Relaxed crystal structures

Zn8Ga (P-31m), relaxed in r2SCAN:
{"group": "P-31m", "cell": {"a": 4.537, "c": 7.569}, "sites": [["Ga", "1a", 0, 0, 0], ["Zn", "2c", "1/3", "2/3", 0], ["Zn", "6k", 0.3337, 0, 0.3364]]}

Zn8Ga (R-3m), relaxed in r2SCAN:
{"group": "R-3m", "cell": {"a": 2.646, "c": 65.634}, "sites": [["Ga", "3a", 0, 0, 0], ["Zn", "6c", 0, 0, 0.2931], ["Zn", "6c", 0, 0, 0.0764], ["Zn", "6c", 0, 0, 0.221], ["Zn", "6c", 0, 0, 0.1485]]}

Hg4Zn2N (P-3m1), relaxed in r2SCAN:
{"group": "P-3m1", "cell": {"a": 3.239, "c": 14.615}, "sites": [["N", "1a", 0, 0, 0], ["Zn", "2d", "1/3", "2/3", 0.0687], ["Hg", "2d", "1/3", "2/3", 0.7792], ["Hg", "2d", "1/3", "2/3", 0.4046]]}

ReZn4 (I4/m), relaxed in PBEsol:
{"group": "I4/m", "cell": {"a": 6.159, "c": 3.643}, "sites": [["Re", "2a", 0, 0, 0], ["Zn", "8h", 0.2031, 0.3955, 0]]}

Cu2Zn10H (P-3m1), relaxed in PBEsol:
{"group": "P-3m1", "cell": {"a": 2.685, "c": 26.526}, "sites": [["H", "1a", 0, 0, 0], ["Zn", "2d", "1/3", "2/3", 0.0586], ["Zn", "2d", "1/3", "2/3", 0.8573], ["Zn", "2d", "1/3", "2/3", 0.2254], ["Cu", "2d", "1/3", "2/3", 0.6989], ["Zn", "2d", "1/3", "2/3", 0.3767], ["Zn", "2d", "1/3", "2/3", 0.541]]}

Zn8Al (R-3m), relaxed in r2SCAN:
{"group": "R-3m", "cell": {"a": 2.65, "c": 64.651}, "sites": [["Al", "3a", 0, 0, 0], ["Zn", "6c", 0, 0, 0.2956], ["Zn", "6c", 0, 0, 0.0743], ["Zn", "6c", 0, 0, 0.2223], ["Zn", "6c", 0, 0, 0.1481]]}

Zn6Bi (P-3), relaxed in r2SCAN:
{"group": "P-3", "cell": {"a": 4.461, "c": 15.23}, "sites": [["Bi", "2d", "1/3", "2/3", 0.0553], ["Zn", "6g", 0.3331, 0.001, 0.2546], ["Zn", "6g", 0.6666, -0.0001, 0.4195]]}
